Relaxed surfaces of YSbPt (F-43m)

Miller indices refer to the conventional cell with roughly a = 6.6 Å. A slab's termination, or an adsorbate's site, needn't be the most stable one. Unless it was free, the lattice is the bulk crystal's, which may come from another functional.

A (100) slab (10 Pt, 10 Sb and 10 Y atoms), relaxed in r2SCAN:
30
Lattice="6.5846 0 0 0 6.5846 0 0 0 31.7615" pbc="T T F"
Pt 1.646 4.938 8.217
Sb 3.347 0.055 9.248
Sb 6.53 3.237 9.248
Y 6.493 0.091 9.331
Y 3.384 3.201 9.331
Pt 1.646 1.646 10.98
Pt 4.938 4.938 10.981
Sb 6.58 0.005 12.592
Y 0.007 3.299 12.583
Sb 3.297 3.288 12.592
Y 3.285 6.578 12.583
Pt 4.938 1.646 14.226
Pt 1.646 4.938 14.239
Sb 3.293 0 15.881
Y 6.583 0 15.881
Y 3.294 3.292 15.881
Sb 6.584 3.292 15.881
Pt 1.646 1.646 17.523
Pt 4.938 4.938 17.535
Y 3.285 0.007 19.179
Y 0.007 3.285 19.179
Sb 3.297 3.297 19.169
Sb 6.58 6.58 19.169
Pt 4.938 1.646 20.781
Pt 1.646 4.938 20.781
Y 3.384 3.384 22.43
Y 6.493 6.493 22.43
Sb 6.53 3.347 22.513
Sb 3.347 6.529 22.513
Pt 1.646 1.646 23.545

A (100) slab (5 Pt, 5 Sb and 5 Y atoms), relaxed in r2SCAN with the first 6 atoms held:
15
Lattice="4.656 0 0 0 4.656 0 0 0 30.1154" pbc="T T F"
Y 0 0 12.588
Sb 2.328 2.328 12.588
Pt 0 2.328 14.235
Sb 0 0 15.881
Y 2.328 2.328 15.881
Pt 2.328 0 17.527
Pt 0 2.328 8.021
Sb 0 0 9.204
Y 2.328 2.328 9.351
Pt 2.328 0 10.988
Y 0 0 19.179
Sb 2.328 2.328 19.163
Pt 0 2.328 20.77
Y 2.328 2.328 22.417
Sb 0 0 22.509

A (110) slab (7 Pt, 7 Sb and 7 Y atoms), relaxed in r2SCAN:
21
Lattice="4.656 0 0 0 6.5846 0 0 0 29.2681" pbc="T T F"
Sb 0 3.302 7.516
Y 0 6.569 7.669
Pt 2.328 1.621 7.865
Y 2.328 3.292 9.955
Pt 0 4.998 9.988
Sb 2.328 6.544 9.972
Y 0 0.012 12.31
Pt 2.328 1.642 12.307
Sb 0 3.299 12.301
Y 2.328 3.286 14.634
Pt 0 4.946 14.634
Sb 2.328 6.578 14.634
Y 0 0.012 16.958
Pt 2.328 1.642 16.961
Sb 0 3.299 16.968
Y 2.328 3.292 19.313
Pt 0 4.998 19.28
Sb 2.328 6.544 19.296
Pt 2.328 1.621 21.403
Y 0 6.569 21.599
Sb 0 3.302 21.752

A (210) slab (10 Pt, 10 Sb and 10 Y atoms), relaxed in r2SCAN with the first 12 atoms held:
30
Lattice="6.5846 0 0 -3.2923 7.3618 0 0 0 29.2874" pbc="T T F"
Y 0 1.472 12.067
Sb 3.292 1.472 12.067
Pt 1.646 6.626 12.803
Sb 0 4.417 13.539
Y 3.292 4.417 13.539
Pt 1.646 2.209 14.276
Sb 0 0 15.012
Y 3.292 0 15.012
Pt -1.646 5.153 15.748
Y 0 2.945 16.484
Sb 3.292 2.945 16.484
Pt 4.938 0.736 17.22
Sb -0.09 7.298 7.611
Y 6.447 0.156 7.809
Pt 1.696 5.206 8.6
Y 3.376 2.83 9.047
Sb 0.055 2.975 9.068
Pt 1.615 0.732 9.922
Y 0.006 5.882 10.59
Sb 3.345 5.856 10.593
Pt 4.898 3.666 11.316
Sb 0.042 5.915 17.946
Y 3.294 5.878 17.965
Pt 1.602 3.693 18.653
Y 3.28 1.53 19.4
Sb 0.041 1.429 19.545
Pt -1.639 6.566 19.952
Y 0.093 4.492 20.857
Sb 3.233 4.635 21.107
Pt 4.91 2.582 21.239

A (310) slab (10 Pt, 10 Sb and 10 Y atoms), relaxed in r2SCAN:
30
Lattice="6.5846 0 0 0 10.4112 0 0 0 24.6701" pbc="T T F"
Sb 3.184 4.07 7.608
Y 6.471 4.294 7.76
Pt 1.733 9.104 8.094
Sb 6.566 7.217 8.636
Y 3.412 7.066 8.663
Pt 4.952 2.217 8.897
Sb 3.393 0.029 9.614
Y 0.018 10.392 9.734
Pt 1.58 5.197 9.823
Sb 0.03 3.124 10.798
Y 3.278 3.135 10.778
Pt 4.93 8.312 10.76
Pt 1.628 1.039 11.805
Sb 3.287 6.247 11.831
Y 6.568 6.259 11.871
Y 3.275 9.358 12.799
Sb 6.58 9.369 12.839
Pt 4.92 4.167 12.865
Sb 3.322 2.082 13.872
Y 6.571 2.071 13.892
Pt 1.638 7.305 13.91
Pt 4.872 0.009 14.847
Y 3.31 5.224 14.936
Sb 0.1 5.177 15.056
Pt 1.66 2.989 15.773
Sb 3.274 8.399 16.034
Y 0.119 8.551 16.007
Pt 5.025 6.513 16.576
Y 3.179 0.912 16.91
Sb 6.476 1.136 17.062

A (210) slab (20 Pt, 20 Sb and 20 Y atoms), relaxed in r2SCAN:
60
Lattice="6.5846 0 0 0 14.7236 0 0 0 30.0236" pbc="T T F"
Sb 3.175 14.602 7.618
Y 6.444 0.071 7.792
Pt 4.953 12.53 8.631
Pt 1.726 4.819 8.796
Sb 6.559 2.872 9.044
Sb 3.293 10.25 8.983
Y 3.404 2.715 9.065
Y 0.042 10.316 9.134
Pt 1.576 0.686 9.943
Pt 4.958 8.222 10.055
Sb 3.39 5.947 10.474
Y 0.014 5.861 10.602
Sb 0.018 13.239 10.626
Y 3.28 13.221 10.606
Pt 4.922 3.669 11.32
Pt 1.575 11.051 11.359
Y 3.293 8.861 12.049
Sb 3.284 1.464 12.074
Y 6.568 1.491 12.093
Sb 0.048 8.826 12.06
Pt 1.643 6.631 12.792
Pt 4.94 13.993 12.816
Sb 0.009 4.414 13.536
Y 3.298 4.425 13.499
Sb 3.291 11.786 13.552
Y 6.571 11.782 13.561
Pt 1.651 2.223 14.296
Pt 4.942 9.56 14.274
Sb 0.014 0.007 15.028
Y 3.301 0.011 15.026
Y 0.009 7.351 14.998
Sb 3.306 7.354 14.995
Pt 4.943 5.138 15.728
Pt 1.65 12.525 15.749
Y 0.006 2.937 16.524
Sb 3.301 2.948 16.488
Y 3.279 10.304 16.463
Sb 6.583 10.3 16.472
Pt 4.935 0.73 17.232
Pt 1.648 8.092 17.207
Y 3.275 5.871 17.931
Sb 6.576 5.897 17.95
Y 0 13.224 17.975
Sb 3.341 13.259 17.963
Pt 1.63 3.692 18.703
Pt 4.867 11.034 18.665
Y 3.306 1.5 19.422
Sb 3.31 8.847 19.398
Y 6.572 8.864 19.418
Sb 0.097 1.415 19.549
Pt 1.666 13.864 19.968
Pt 4.868 6.676 20.081
Y 3.335 11.769 20.889
Sb 3.267 4.49 20.98
Y 0.112 4.647 20.958
Sb 0.001 11.835 21.041
Pt 5.019 2.542 21.227
Pt 1.661 9.555 21.393
Y 3.152 7.291 22.231
Sb 6.467 7.484 22.406

A (100) slab (14 Pt, 14 Sb and 14 Y atoms), relaxed in r2SCAN with the first 8 atoms held:
42
Lattice="6.5846 0 0 0 6.5846 0 0 0 38.3461" pbc="T T F"
Pt 1.646 1.646 17.527
Pt 4.938 4.938 17.527
Sb 0 0 19.173
Y 3.292 0 19.173
Y 0 3.292 19.173
Sb 3.292 3.292 19.173
Pt 4.938 1.646 20.819
Pt 1.646 4.938 20.819
Pt 1.646 4.938 8.217
Sb 3.347 0.055 9.248
Sb 6.53 3.237 9.248
Y 6.493 0.091 9.331
Y 3.384 3.201 9.331
Pt 1.646 1.646 10.98
Pt 4.938 4.938 10.981
Sb 6.58 0.005 12.592
Y 0.007 3.299 12.583
Sb 3.297 3.288 12.592
Y 3.285 6.578 12.583
Pt 4.938 1.646 14.226
Pt 1.646 4.938 14.239
Sb 3.293 0 15.881
Y 6.583 0 15.881
Y 3.294 3.292 15.881
Sb 6.584 3.292 15.881
Sb 3.293 0 22.465
Y 6.583 0 22.465
Y 3.294 3.292 22.465
Sb 6.584 3.292 22.465
Pt 1.646 1.646 24.108
Pt 4.938 4.938 24.12
Y 3.285 0.007 25.764
Y 0.007 3.285 25.764
Sb 3.297 3.297 25.754
Sb 6.58 6.58 25.754
Pt 4.938 1.646 27.366
Pt 1.646 4.938 27.366
Y 3.384 3.384 29.015
Y 6.493 6.493 29.015
Sb 6.53 3.347 29.098
Sb 3.347 6.529 29.098
Pt 1.646 1.646 30.129
